Relaxed structures from a DFT study of these cases:
- the reaction C5H7O2* + H2O → Hacac + OH* at a full inhibitor layer of acetylacetone (enol) (bound by Hacac + OH* → C5H7O2* + H2O; 3.6 per nm²) on amorphous Al2O3 with 7.2 OH per nm²
- H2O adsorbed on a full inhibitor layer of acetylacetone (enol) (bound by Hacac + OH* → C5H7O2* + H2O; 3.6 per nm²) on amorphous Al2O3 with 7.2 OH per nm²

They can include metastable forms and reference structures, such as a clean host or a free molecule. Learned potentials proposed many of the starting structures, and made any amorphous part.

A slab (Al36C20H40O66), relaxed in r2SCAN+rVV10 with the first 52 atoms held:
162
Lattice="10.3634 0 0 -0.0736 10.699 0 0 0 30" pbc="T T F"
H 0.559 4.656 6
H 9.607 0.713 6.199
H 5.632 10.403 6.731
O 0.467 5.129 6.829
O 9.748 10.666 6.761
H 9.216 6.821 7.071
O 5.081 10.394 7.52
H 5.85 3.325 7.611
H 1.074 0.032 7.696
O 8.667 6.339 7.703
O 9.895 2.857 7.856
O 7.309 9.059 7.923
O 7.394 1.112 8.008
O 5.21 2.731 8.013
O 2.407 3.369 8.13
Al 9.449 4.684 8.081
Al 1.776 5.05 8.104
O 2.843 6.349 8.106
Al 8.641 10.293 8.097
O 1.708 0.529 8.281
Al 1.059 2.227 8.485
Al 5.694 1.061 8.626
O 7.882 4.029 8.639
O 9.609 8.793 8.656
Al 8.473 2.212 8.85
Al 5.698 9.097 8.78
Al 8.071 7.672 8.858
O 3.776 9.044 9.201
Al 3.864 3.176 9.336
O 0.419 4.942 9.326
O 9.387 0.712 9.424
Al 3.141 7.388 9.432
O 4.031 1.361 9.509
O 6.329 7.542 9.528
Al 2.936 10.63 9.5
O 5.972 10.427 9.972
Al 6.879 4.149 10.114
O 0.801 2.328 10.245
O 5.134 4.168 10.174
Al 10.305 8.272 10.16
O 1.593 7.613 10.329
O 9.011 7.104 10.36
O 7.605 2.534 10.503
O 2.728 4.054 10.619
Al 0.226 0.58 10.739
O 4.096 6.629 10.674
Al 0.954 4.024 10.781
O 1.936 10.629 10.955
O 7.274 5.504 11.122
Al 5.875 6.843 11.183
O 9.971 9.604 11.252
Al 4.009 4.947 11.604
Al 5.905 10.121 11.649
Al 8.881 5.948 11.723
O 10.03 4.581 11.923
Al 8.032 1.827 12.088
Al 2.004 7.265 12.06
O 9.724 1.278 12.217
O 6.417 8.444 12.208
O 2.478 5.644 12.54
O 4.41 10.495 12.534
O 6.869 0.595 12.581
O 5.235 5.969 12.605
O 0.283 7.417 12.632
O 4.553 3.526 12.723
Al 2.555 10.415 12.689
Al 10.101 9.12 12.892
O 2.74 8.551 13.033
O 7.72 3.165 13.181
O 2.364 1.381 13.387
O 8.628 5.937 13.588
O 0.84 10.244 13.577
Al 6.055 3.294 13.736
Al 0.325 1.227 13.762
Al 3.542 2.569 13.825
Al 9.582 4.323 13.798
Al 7.119 8.45 13.893
O 0.394 2.99 14.017
O 8.878 8.545 14.005
Al 5.408 0.205 14.055
Al 2.295 5.318 14.266
Al 5.171 6.101 14.302
Al 10.017 7.006 14.393
O 5.111 1.884 14.492
H 1.214 3.26 14.513
O 0.591 5.506 14.555
O 2.763 3.763 14.815
O 3.519 6.559 14.807
O 6.52 7.107 14.841
O 6.713 9.955 14.767
O 6.027 4.649 14.861
Al 2.918 8.297 14.862
O 9.356 1.101 15.034
O 3.957 9.893 14.983
O 1.055 8.098 15.139
O 8.697 4.142 15.426
Al 7.548 5.565 15.365
H 0.627 8.89 15.517
Al 8.017 10.664 15.799
H 4.015 10.053 15.948
O 9.034 6.696 16.065
Al 8.98 2.569 16.174
O 7.445 1.581 16.309
O 9.531 9.729 16.463
O 0.392 2.584 16.744
O 3.204 8.335 16.7
H 1.494 10.67 16.881
H 6.787 1.752 17.019
H 2.791 3.434 16.978
H 0.883 5.607 17.088
O 6.781 5.629 17.11
H 1.077 7.338 17.07
H 2.916 5.812 17.206
C 9.455 6.573 17.298
H 5.184 2.894 17.404
O 7.161 9.96 17.428
H 4.624 5.998 17.478
C 0.54 6.534 17.561
C 9.947 10.127 17.619
H 2.796 1.851 17.718
C 3.52 7.779 17.801
C 1.043 10.274 17.791
C 0.955 2.876 17.858
C 2.441 2.877 17.852
C 3.64 6.288 17.856
O 3.995 10.658 17.89
H 4.898 1.472 17.957
O 5.506 2.245 18.042
O 8.511 3.042 17.994
H 1.505 9.307 17.993
C 7.279 5.953 18.225
C 8.601 6.379 18.364
H 1.341 0.236 18.625
H 0.754 6.493 18.626
C 7.718 10.128 18.553
C 9.092 10.377 18.68
H 2.862 3.272 18.776
H 3.536 5.913 18.874
C 3.723 8.554 18.943
C 3.83 9.972 18.923
C 0.247 3.128 19.031
C 9.212 3.133 19.042
H 5.818 4.924 19.395
C 6.421 5.83 19.445
H 9.026 6.43 19.356
H 5.743 6.688 19.472
H 9.511 10.641 19.641
H 6.165 9.253 19.705
H 6.364 0.306 19.829
C 6.871 10.08 19.78
H 3.773 8.053 19.902
H 0.791 3.285 19.953
H 4.216 0.986 20.195
H 7.404 3.218 20.172
C 3.7 10.691 20.25
C 8.476 3.216 20.351
H 7.018 5.84 20.354
H 2.707 0.107 20.472
H 7.47 9.991 20.686
H 8.769 4.108 20.909
H 8.737 2.353 20.968
H 4.142 10.126 21.072

A slab (Al36C20H40O66), relaxed in r2SCAN+rVV10 with the first 52 atoms held:
162
Lattice="10.3634 0 0 -0.0736 10.699 0 0 0 30" pbc="T T F"
H 0.559 4.656 6
H 9.607 0.713 6.199
H 5.632 10.403 6.731
O 0.467 5.129 6.829
O 9.748 10.666 6.761
H 9.216 6.821 7.071
O 5.081 10.394 7.52
H 5.85 3.325 7.611
H 1.074 0.032 7.696
O 8.667 6.339 7.703
O 9.895 2.857 7.856
O 7.309 9.059 7.923
O 7.394 1.112 8.008
O 5.21 2.731 8.013
O 2.407 3.369 8.13
Al 9.449 4.684 8.081
Al 1.776 5.05 8.104
O 2.843 6.349 8.106
Al 8.641 10.293 8.097
O 1.708 0.529 8.281
Al 1.059 2.227 8.485
Al 5.694 1.061 8.626
O 7.882 4.029 8.639
O 9.609 8.793 8.656
Al 8.473 2.212 8.85
Al 5.698 9.097 8.78
Al 8.071 7.672 8.858
O 3.776 9.044 9.201
Al 3.864 3.176 9.336
O 0.419 4.942 9.326
O 9.387 0.712 9.424
Al 3.141 7.388 9.432
O 4.031 1.361 9.509
O 6.329 7.542 9.528
Al 2.936 10.63 9.5
O 5.972 10.427 9.972
Al 6.879 4.149 10.114
O 0.801 2.328 10.245
O 5.134 4.168 10.174
Al 10.305 8.272 10.16
O 1.593 7.613 10.329
O 9.011 7.104 10.36
O 7.605 2.534 10.503
O 2.728 4.054 10.619
Al 0.226 0.58 10.739
O 4.096 6.629 10.674
Al 0.954 4.024 10.781
O 1.936 10.629 10.955
O 7.274 5.504 11.122
Al 5.875 6.843 11.183
O 9.971 9.604 11.252
Al 4.009 4.947 11.604
Al 8.882 5.947 11.72
Al 5.904 10.129 11.652
O 10.025 4.574 11.921
Al 8.033 1.829 12.087
Al 2.003 7.265 12.058
O 9.724 1.278 12.222
O 6.408 8.443 12.2
O 2.476 5.643 12.534
O 4.405 10.492 12.54
O 6.876 0.597 12.576
O 5.238 5.964 12.607
O 0.277 7.412 12.622
O 4.557 3.529 12.731
Al 2.549 10.411 12.691
Al 10.098 9.118 12.891
O 2.733 8.548 13.036
O 7.726 3.167 13.192
O 2.354 1.382 13.381
O 8.619 5.931 13.585
O 0.835 10.24 13.58
Al 6.055 3.288 13.749
Al 0.324 1.221 13.767
Al 3.537 2.566 13.822
Al 9.565 4.314 13.793
Al 7.111 8.447 13.879
O 0.372 2.98 14.039
O 8.867 8.541 13.991
Al 5.368 0.189 14.078
Al 2.289 5.316 14.258
Al 5.166 6.095 14.305
Al 10.013 6.999 14.377
O 5.101 1.879 14.489
H 1.204 3.26 14.512
O 0.584 5.497 14.535
O 2.747 3.759 14.803
O 3.515 6.552 14.802
O 6.518 7.104 14.83
O 6.689 9.944 14.755
O 6.025 4.644 14.889
Al 2.907 8.294 14.871
O 3.924 9.9 14.998
O 9.352 1.083 15.054
O 1.037 8.091 15.126
O 8.692 4.147 15.441
Al 7.552 5.582 15.366
H 0.608 8.868 15.531
Al 7.981 10.662 15.787
O 9.055 6.695 16.044
H 3.956 10.085 15.967
O 7.397 1.613 16.226
Al 8.98 2.562 16.159
O 9.46 9.694 16.477
O 0.399 2.564 16.737
O 3.161 8.302 16.694
H 6.659 1.787 16.835
H 2.807 3.377 16.933
H 1.442 10.608 16.904
H 0.878 5.505 17.012
H 1.151 7.224 17.013
O 6.799 5.73 17.124
H 5.412 3.559 17.227
H 2.932 5.793 17.267
C 9.501 6.558 17.267
O 7.093 10.043 17.412
H 4.641 6.02 17.506
C 0.585 6.441 17.502
C 9.879 10.108 17.626
H 2.86 1.838 17.749
C 0.98 2.849 17.838
C 2.464 2.859 17.833
C 3.51 7.787 17.809
C 0.976 10.212 17.807
O 3.896 10.672 17.781
C 3.657 6.298 17.894
O 5.713 3.023 17.974
O 8.515 3.02 17.995
H 1.415 9.233 17.998
H 6.65 3.266 18.067
C 7.305 6.108 18.223
C 8.654 6.44 18.347
C 7.642 10.247 18.537
H 1.288 0.162 18.647
H 0.811 6.382 18.564
H 2.878 3.309 18.733
C 9.024 10.428 18.671
C 3.767 10.028 18.832
H 3.579 5.94 18.919
C 3.72 8.598 18.916
C 0.266 3.119 19.016
C 9.242 3.147 19.04
H 9.086 6.504 19.335
H 5.772 7.018 19.343
C 6.434 6.152 19.437
H 5.807 5.262 19.496
H 9.52 0.017 19.624
H 6.207 0.507 19.648
C 6.766 10.32 19.74
H 6.1 9.456 19.754
H 0.816 3.29 19.931
H 3.803 8.134 19.892
H 4.052 1.113 20.014
C 3.682 0.096 20.134
H 7.702 4.015 20.24
C 8.507 3.288 20.337
H 7.027 6.272 20.342
H 2.617 0.142 20.386
H 8.039 2.328 20.573
H 7.34 10.37 20.665
H 4.111 10.303 20.968
H 9.166 3.569 21.157

A slab (Al36C20H38O65), relaxed in r2SCAN+rVV10 with the first 52 atoms held:
159
Lattice="10.3634 0 0 -0.0736 10.699 0 0 0 30" pbc="T T F"
H 0.559 4.656 6
H 9.607 0.713 6.199
H 5.632 10.403 6.731
O 0.467 5.129 6.829
O 9.748 10.666 6.761
H 9.216 6.821 7.071
O 5.081 10.394 7.52
H 5.85 3.325 7.611
H 1.074 0.032 7.696
O 8.667 6.339 7.703
O 9.895 2.857 7.856
O 7.309 9.059 7.923
O 7.394 1.112 8.008
O 5.21 2.731 8.013
O 2.407 3.369 8.13
Al 9.449 4.684 8.081
Al 1.776 5.05 8.104
O 2.843 6.349 8.106
Al 8.641 10.293 8.097
O 1.708 0.529 8.281
Al 1.059 2.227 8.485
Al 5.694 1.061 8.626
O 7.882 4.029 8.639
O 9.609 8.793 8.656
Al 8.473 2.212 8.85
Al 5.698 9.097 8.78
Al 8.071 7.672 8.858
O 3.776 9.044 9.201
Al 3.864 3.176 9.336
O 0.419 4.942 9.326
O 9.387 0.712 9.424
Al 3.141 7.388 9.432
O 4.031 1.361 9.509
O 6.329 7.542 9.528
Al 2.936 10.63 9.5
O 5.972 10.427 9.972
Al 6.879 4.149 10.114
O 0.801 2.328 10.245
O 5.134 4.168 10.174
Al 10.305 8.272 10.16
O 1.593 7.613 10.329
O 9.011 7.104 10.36
O 7.605 2.534 10.503
O 2.728 4.054 10.619
Al 0.226 0.58 10.739
O 4.096 6.629 10.674
Al 0.954 4.024 10.781
O 1.936 10.629 10.955
O 7.274 5.504 11.122
Al 5.875 6.843 11.183
O 9.971 9.604 11.252
Al 4.009 4.947 11.604
Al 5.911 10.112 11.643
Al 8.888 5.952 11.737
O 10.045 4.553 11.97
Al 8.031 1.815 12.087
Al 1.976 7.256 12.061
O 9.754 1.334 12.185
O 6.417 8.441 12.223
O 4.407 10.511 12.491
O 6.896 0.564 12.565
O 2.465 5.645 12.551
O 5.22 5.983 12.609
O 0.236 7.394 12.627
O 4.504 3.542 12.727
Al 2.567 10.398 12.692
Al 10.082 9.107 12.901
O 2.719 8.526 13.024
O 7.687 3.143 13.181
O 2.295 1.412 13.334
O 8.609 5.929 13.604
O 0.853 10.217 13.554
Al 0.346 1.192 13.704
Al 6.017 3.302 13.713
Al 3.506 2.561 13.818
Al 9.587 4.339 13.826
Al 7.093 8.479 13.925
Al 5.385 0.198 14.049
O 8.862 8.558 14.055
Al 2.278 5.33 14.278
Al 5.145 6.129 14.307
O 5.093 1.884 14.443
O 0.267 2.899 14.357
Al 9.978 7.008 14.426
H 1.205 3.234 14.646
O 0.562 5.494 14.556
O 9.234 0.945 14.809
O 2.633 3.724 14.776
O 5.992 4.662 14.818
O 6.691 9.99 14.798
O 3.49 6.573 14.855
O 6.505 7.116 14.857
Al 2.865 8.331 14.873
O 3.868 9.934 14.87
O 0.998 8.085 15.129
O 8.634 4.092 15.418
Al 7.511 5.541 15.352
H 0.626 8.864 15.583
Al 9.106 2.439 15.821
H 3.792 10.317 15.8
Al 8.084 10.563 15.871
O 9.011 6.635 16.107
O 7.761 1.483 16.645
O 9.765 10 16.586
O 2.997 8.501 16.702
H 1.162 6.072 16.871
O 3.952 0.524 17.093
H 2.049 3.926 17.105
O 6.757 5.498 17.08
O 10.26 2.478 17.167
C 9.484 6.338 17.3
O 7.309 9.469 17.263
H 1.678 10.522 17.44
H 0.802 7.658 17.48
H 7.769 1.63 17.615
H 2.539 2.357 17.643
C 0.547 6.608 17.595
H 4.702 6.537 17.661
C 3.618 8.349 17.812
C 10.018 9.983 17.85
C 1.977 3.245 17.955
H 3.015 6.3 18.057
C 4.247 0.064 18.215
C 0.552 2.867 18.198
C 7.375 5.413 18.177
C 8.726 5.77 18.301
C 3.873 6.939 18.255
C 1.034 10.304 18.286
C 7.795 9.236 18.416
H 0.79 6.275 18.602
C 4.045 9.4 18.604
H 2.45 3.678 18.836
C 9.076 9.625 18.797
H 6.229 7.881 18.925
H 1.463 9.486 18.864
H 1.071 0.47 18.954
H 4.604 2.038 18.954
H 5.93 0.915 19.228
C 4.838 1.012 19.231
O 8.177 2.074 19.204
H 5.564 5.08 19.249
H 9.214 5.592 19.248
H 4.14 6.887 19.31
H 6.765 3.789 19.356
C 6.627 4.876 19.352
C 6.971 8.495 19.423
C 0.045 2.878 19.49
H 4.402 9.145 19.591
H 9.386 9.518 19.828
C 9.117 2.458 19.924
H 7.614 7.884 20.056
H 6.453 9.213 20.063
H 4.489 0.798 20.243
H 0.73 3.202 20.263
H 7.009 5.266 20.295
C 8.876 2.454 21.422
H 7.843 2.738 21.624
H 9.009 1.431 21.787
H 9.56 3.101 21.97

A slab (Al36C15H32O64), relaxed in r2SCAN+rVV10 with the first 52 atoms held:
147
Lattice="10.3634 0 0 -0.0736 10.699 0 0 0 30" pbc="T T F"
H 0.559 4.656 6
H 9.607 0.713 6.199
H 5.632 10.403 6.731
O 0.467 5.129 6.829
O 9.748 10.666 6.761
H 9.216 6.821 7.071
O 5.081 10.394 7.52
H 5.85 3.325 7.611
H 1.074 0.032 7.696
O 8.667 6.339 7.703
O 9.895 2.857 7.856
O 7.309 9.059 7.923
O 7.394 1.112 8.008
O 5.21 2.731 8.013
O 2.407 3.369 8.13
Al 9.449 4.684 8.081
Al 1.776 5.05 8.104
O 2.843 6.349 8.106
Al 8.641 10.293 8.097
O 1.708 0.529 8.281
Al 1.059 2.227 8.485
Al 5.694 1.061 8.626
O 7.882 4.029 8.639
O 9.609 8.793 8.656
Al 8.473 2.212 8.85
Al 5.698 9.097 8.78
Al 8.071 7.672 8.858
O 3.776 9.044 9.201
Al 3.864 3.176 9.336
O 0.419 4.942 9.326
O 9.387 0.712 9.424
Al 3.141 7.388 9.432
O 4.031 1.361 9.509
O 6.329 7.542 9.528
Al 2.936 10.63 9.5
O 5.972 10.427 9.972
Al 6.879 4.149 10.114
O 0.801 2.328 10.245
O 5.134 4.168 10.174
Al 10.305 8.272 10.16
O 1.593 7.613 10.329
O 9.011 7.104 10.36
O 7.605 2.534 10.503
O 2.728 4.054 10.619
Al 0.226 0.58 10.739
O 4.096 6.629 10.674
Al 0.954 4.024 10.781
O 1.936 10.629 10.955
O 7.274 5.504 11.122
Al 5.875 6.843 11.183
O 9.971 9.604 11.252
Al 4.009 4.947 11.604
Al 5.891 10.04 11.622
Al 8.883 5.961 11.746
O 10.068 4.601 11.987
O 9.721 1.343 12.136
Al 7.975 1.741 12.092
Al 1.985 7.269 12.076
O 6.474 8.406 12.214
O 6.917 0.428 12.532
O 4.395 10.399 12.48
O 2.477 5.654 12.56
O 5.201 6.045 12.591
O 0.252 7.461 12.673
Al 2.552 10.385 12.668
O 4.525 3.598 12.782
Al 10.092 9.168 12.908
O 2.713 8.528 13.057
O 2.257 1.423 13.176
O 7.543 2.806 13.443
Al 0.349 1.262 13.638
O 8.707 6.003 13.626
O 0.857 10.263 13.566
Al 3.434 2.556 13.692
Al 9.855 4.455 13.896
Al 7.138 8.548 13.913
Al 5.36 0.108 14.04
Al 5.891 3.207 14.026
O 0.434 2.969 14.157
O 8.915 8.7 14.168
O 4.855 1.728 14.319
Al 2.408 5.333 14.296
Al 5.217 6.247 14.268
Al 10.085 7.097 14.471
H 1.338 3.232 14.574
O 0.707 5.601 14.606
O 9.189 0.99 14.651
O 6.063 4.817 14.723
O 2.719 3.718 14.793
O 6.727 10.024 14.823
O 3.569 6.597 14.866
O 6.594 7.192 14.854
Al 2.912 8.317 14.913
O 3.945 9.838 14.945
Al 8.201 2.404 15.247
Al 7.619 5.6 15.243
O 1.076 8.149 15.191
O 8.754 4.118 15.313
H 0.727 8.972 15.599
Al 8.382 10.392 15.718
O 6.498 2.7 15.813
H 4.02 10.159 15.897
O 9.13 6.639 16.116
H 6.361 3.48 16.358
O 10.135 10.132 16.428
O 8.119 1.17 16.771
O 3.111 8.413 16.787
H 1.322 6.106 16.887
O 6.931 5.364 17.019
H 7.219 1.268 17.102
O 7.804 9.148 17.058
O 4.448 0.249 17.258
C 9.632 6.278 17.273
H 0.876 7.676 17.49
H 2.088 10.454 17.5
H 4.882 6.356 17.562
C 0.673 6.616 17.599
C -0.009 10.22 17.698
H 1.275 1.229 17.809
H 3.187 6.031 17.851
C 3.754 8.119 17.85
C 1.341 0.171 18.083
C 7.595 5.157 18.076
C 8.919 5.571 18.224
C 4.013 6.67 18.15
C 8.264 9.108 18.242
C 4.543 10.427 18.379
H 0.914 6.295 18.61
C 9.462 9.721 18.634
C 4.257 9.079 18.722
H 6.734 7.729 18.796
H 7.087 3.328 18.983
H 1.558 0.082 19.146
H 5.841 4.565 19.134
H 9.427 5.339 19.149
H 6.322 0.694 19.236
C 6.916 4.394 19.168
H 4.245 6.518 19.205
C 7.459 8.381 19.277
C 5.251 0.602 19.444
H 4.821 1.603 19.379
H 4.61 8.73 19.683
H 9.732 9.733 19.681
H 8.106 7.817 19.948
H 6.912 9.112 19.877
H 7.316 4.632 20.152
H 5.128 0.207 20.453

A slab (Al36C15H32O64), relaxed in r2SCAN+rVV10 with the first 52 atoms held:
147
Lattice="10.3634 0 0 -0.0736 10.699 0 0 0 30" pbc="T T F"
H 0.559 4.656 6
H 9.607 0.713 6.198
H 5.632 10.403 6.731
O 0.467 5.129 6.828
O 9.748 10.666 6.761
H 9.216 6.821 7.071
O 5.081 10.394 7.52
H 5.85 3.325 7.611
H 1.074 0.032 7.696
O 8.667 6.339 7.703
O 9.895 2.857 7.856
O 7.309 9.059 7.923
O 7.394 1.112 8.008
O 5.21 2.731 8.013
O 2.407 3.369 8.13
Al 9.449 4.684 8.081
Al 1.776 5.05 8.104
O 2.843 6.349 8.106
Al 8.641 10.293 8.097
O 1.708 0.529 8.281
Al 1.059 2.227 8.485
Al 5.694 1.061 8.626
O 7.882 4.029 8.639
O 9.609 8.793 8.656
Al 8.473 2.212 8.85
Al 5.698 9.097 8.78
Al 8.071 7.672 8.858
O 3.776 9.044 9.201
Al 3.864 3.176 9.336
O 0.419 4.942 9.326
O 9.387 0.712 9.424
Al 3.141 7.388 9.432
O 4.031 1.361 9.509
O 6.329 7.542 9.528
Al 2.936 10.63 9.5
O 5.972 10.427 9.972
Al 6.879 4.149 10.114
O 0.801 2.328 10.245
O 5.134 4.168 10.174
Al 10.305 8.272 10.16
O 1.593 7.613 10.329
O 9.011 7.104 10.36
O 7.605 2.534 10.503
O 2.728 4.054 10.619
Al 0.226 0.58 10.739
O 4.096 6.629 10.674
Al 0.954 4.024 10.781
O 1.936 10.629 10.955
O 7.274 5.504 11.122
Al 5.875 6.843 11.183
O 9.971 9.604 11.252
Al 4.009 4.947 11.604
Al 5.888 10.041 11.615
Al 8.883 5.96 11.75
O 10.067 4.597 11.987
O 9.712 1.339 12.134
Al 7.97 1.758 12.1
Al 1.984 7.267 12.074
O 6.48 8.422 12.221
O 6.868 0.466 12.548
O 4.387 10.419 12.451
O 2.48 5.655 12.562
O 5.2 6.049 12.595
O 0.252 7.457 12.673
Al 2.553 10.391 12.662
O 4.533 3.595 12.784
Al 10.097 9.162 12.909
O 2.715 8.532 13.044
O 2.253 1.429 13.174
O 7.564 2.849 13.431
Al 0.345 1.26 13.634
O 8.701 6.001 13.63
O 0.859 10.263 13.566
Al 3.431 2.562 13.691
Al 9.827 4.448 13.901
Al 7.141 8.55 13.928
Al 5.402 0.132 13.984
Al 5.905 3.216 14.037
O 0.412 2.962 14.172
O 8.922 8.699 14.175
O 4.847 1.731 14.341
Al 2.401 5.334 14.299
Al 5.218 6.238 14.275
Al 10.084 7.087 14.476
O 9.172 0.981 14.634
H 1.32 3.232 14.575
O 0.697 5.586 14.6
O 6.063 4.812 14.737
O 2.706 3.716 14.79
O 6.748 10.04 14.829
O 3.566 6.6 14.872
O 6.585 7.197 14.857
Al 2.926 8.323 14.894
O 3.989 9.829 14.892
O 1.095 8.132 15.187
Al 8.219 2.4 15.27
O 8.734 4.118 15.335
Al 7.6 5.596 15.276
H 0.746 8.952 15.6
Al 8.412 10.391 15.718
O 6.527 2.655 15.801
H 4.089 10.161 15.83
O 9.142 6.637 16.121
H 5.952 1.966 16.15
O 10.182 10.122 16.4
O 8.283 1.204 16.803
O 3.138 8.495 16.773
H 1.337 6.012 16.877
O 6.902 5.5 17.035
O 4.639 0.347 17.145
O 7.836 9.185 17.075
C 9.646 6.231 17.266
H 7.548 1.3 17.411
H 2.138 10.558 17.413
H 0.923 7.593 17.486
H 4.877 6.439 17.606
C 0.698 6.535 17.589
C 0.056 10.217 17.664
H 1.253 1.273 17.804
C 3.796 8.238 17.834
H 3.179 6.171 17.938
C 1.389 0.211 18.034
C 7.563 5.205 18.065
C 8.922 5.518 18.199
C 4.027 6.8 18.195
C 8.329 9.117 18.246
C 4.683 10.544 18.285
H 0.93 6.203 18.598
C 9.545 9.708 18.615
C 4.338 9.223 18.66
H 6.787 7.758 18.812
H 6.878 3.414 18.904
H 1.641 0.098 19.087
H 9.431 5.231 19.108
H 6.491 0.713 19.205
H 5.057 1.741 19.221
C 6.845 4.478 19.157
H 5.797 4.769 19.177
C 5.404 0.715 19.346
H 4.275 6.689 19.251
C 7.531 8.391 19.289
H 4.674 8.898 19.636
H 9.836 9.711 19.657
H 8.182 7.807 19.939
H 7.008 9.123 19.91
H 7.31 4.615 20.132
H 5.2 0.374 20.361
